Relaxed surfaces of MgHg2Cd2Te5 (I-4m2)

Miller indices refer to the conventional cell with roughly a = 4.7 Å, c = 32.9 Å. A slab's termination, or an adsorbate's site, needn't be the most stable one. Unless it was free, the lattice is the bulk crystal's, which may come from another functional.

A (001) slab (4 Cd, 4 Hg, 2 Mg and 10 Te atoms), relaxed in r2SCAN+rVV10 with the first 10 atoms held:
20
Lattice="6.5136 0 0 0 6.5136 0 0 0 30.597" pbc="T T F"
Te 4.885 1.628 12.095
Te 1.628 4.885 12.095
Cd 0 0 13.721
Cd 3.257 3.257 13.721
Te 1.628 1.628 15.362
Te 4.885 4.885 15.362
Mg 3.257 0 16.931
Mg 0 3.257 16.931
Te 4.885 1.628 18.5
Te 1.628 4.885 18.5
Hg 0 0 8.589
Te 1.858 1.858 8.731
Te 4.655 4.655 8.731
Hg 3.257 0 10.429
Hg 0 3.257 10.43
Cd 0 0 20.162
Cd 3.257 3.257 20.162
Te 1.858 1.399 21.854
Te 4.655 5.115 21.854
Hg 0 3.257 21.991

A (1 1 10) slab (10 Cd, 10 Hg, 5 Mg and 25 Te atoms), relaxed in r2SCAN+rVV10:
50
Lattice="6.5136 0 0 0 22.9817 0 0 0 23.6473" pbc="T T F"
Te 4.845 2.274 6.996
Te 4.87 6.903 6.957
Te 4.882 11.484 6.984
Te 4.821 16.083 7.017
Te 4.795 20.698 7.082
Cd 6.147 4.582 7.781
Hg 6.196 9.187 7.816
Hg 6.15 13.802 7.836
Cd 6.115 18.391 7.824
Mg 6.131 22.975 7.774
Cd 3.405 2.271 9.406
Hg 3.487 6.885 9.38
Hg 3.476 11.466 9.39
Cd 3.414 16.081 9.447
Te 1.784 4.591 9.519
Mg 3.369 20.667 9.452
Te 1.746 22.942 9.494
Te 1.796 9.175 9.587
Te 1.778 13.768 9.587
Te 1.747 18.387 9.582
Te 4.958 2.262 11.804
Hg 0.103 4.566 11.794
Te 4.971 6.876 11.824
Te 4.958 11.489 11.843
Mg 0.102 18.366 11.824
Te 4.958 20.63 11.79
Cd 0.102 22.946 11.797
Hg 0.103 9.185 11.853
Cd 0.102 13.787 11.85
Te 4.958 16.102 11.857
Te 1.796 4.576 14.06
Te 1.784 9.161 14.128
Te 1.747 18.346 14.065
Te 1.778 22.965 14.06
Cd 3.405 11.48 14.241
Te 1.746 13.79 14.154
Mg 3.369 16.066 14.195
Cd 3.414 20.651 14.2
Hg 3.476 2.286 14.257
Hg 3.487 6.866 14.268
Hg 6.196 4.564 15.831
Cd 6.115 18.342 15.824
Hg 6.15 22.931 15.811
Cd 6.147 9.169 15.866
Mg 6.131 13.758 15.873
Te 4.795 16.034 16.565
Te 4.821 20.65 16.63
Te 4.882 2.268 16.663
Te 4.87 6.848 16.691
Te 4.845 11.477 16.651

A (001) slab (2 Cd, 2 Hg, 1 Mg and 5 Te atoms), relaxed in r2SCAN+rVV10 with the first 4 atoms held:
10
Lattice="4.6058 0 0 0 4.6058 0 0 0 28.9649" pbc="T T F"
Cd 0 0 12.089
Te 0 2.303 13.73
Mg 2.303 2.303 15.299
Te 2.303 0 16.867
Te 0 2.303 7.221
Hg 2.303 2.303 8.751
Te 2.303 0 10.488
Cd 0 0 18.492
Te 0 2.303 20.153
Hg 2.303 2.303 21.875

A (100) slab (10 Cd, 10 Hg, 5 Mg and 25 Te atoms), relaxed in r2SCAN+rVV10:
50
Lattice="4.6058 0 0 0 32.434 0 0 0 23.5916" pbc="T T F"
Te 2.303 8.126 6.945
Te 2.303 21.1 6.916
Te 2.303 1.617 6.955
Te 2.303 14.697 7.023
Te 2.303 27.645 6.979
Mg 0 0.362 7.705
Hg 0 6.817 7.761
Cd 0 13.378 7.792
Cd 0 19.809 7.755
Hg 0 26.337 7.791
Hg 2.303 22.505 9.334
Cd 2.303 3.035 9.375
Hg 2.303 9.525 9.363
Mg 2.303 16.085 9.42
Cd 2.303 29.061 9.402
Te 0 4.686 9.523
Te 0 11.209 9.516
Te 0 17.676 9.52
Te 0 24.179 9.519
Te 0 30.729 9.51
Te 2.303 1.487 11.796
Hg 0 6.379 11.796
Te 2.303 8.024 11.796
Cd 0 12.87 11.796
Te 2.303 14.553 11.796
Cd 0 19.358 11.796
Te 2.303 21.008 11.796
Hg 0 25.851 11.796
Te 2.303 27.515 11.796
Mg 0 32.316 11.796
Te 0 4.686 14.068
Te 0 11.209 14.076
Te 0 17.676 14.071
Te 0 24.179 14.072
Te 0 30.729 14.081
Cd 2.303 3.035 14.216
Hg 2.303 9.525 14.228
Mg 2.303 16.085 14.172
Cd 2.303 29.061 14.19
Hg 2.303 22.505 14.257
Hg 0 6.817 15.831
Cd 0 13.378 15.799
Cd 0 19.809 15.836
Hg 0 26.337 15.801
Mg 0 0.362 15.887
Te 2.303 1.617 16.637
Te 2.303 8.126 16.646
Te 2.303 14.697 16.569
Te 2.303 27.645 16.613
Te 2.303 21.1 16.675

A (101) slab (6 Cd, 6 Hg, 3 Mg and 15 Te atoms), relaxed in r2SCAN+rVV10 with the first 10 atoms held:
30
Lattice="4.6058 0 0 -2.3029 16.3797 0 0 0 27.3706" pbc="T T F"
Hg 2.303 8.673 11.75
Te 0 10.297 11.981
Mg 2.303 15.085 12.661
Te 2.303 0.258 12.881
Hg 0 5.117 13.571
Te 2.303 6.733 13.801
Cd 0 11.583 14.489
Te 2.303 13.207 14.72
Cd 2.303 1.559 15.392
Te 0 3.169 15.621
Te 0 11.21 7.249
Hg 2.303 9.857 7.85
Te 2.303 1.039 8.005
Mg 2.303 16.085 8.597
Te 2.303 7.375 9.12
Hg 0 5.904 9.675
Cd 0 12.205 9.914
Te 2.303 13.838 10.163
Cd 2.303 1.998 10.64
Te 0 3.617 11.102
Te 0 9.515 16.379
Hg 2.303 7.811 16.551
Mg 2.303 14.357 17.319
Te 0 15.926 17.359
Hg 0 4.521 18.247
Cd 0 11.382 18.428
Te 2.303 6.089 18.631
Cd 2.303 1.482 19.373
Te 2.303 12.557 19.408
Te 0 2.597 20.358
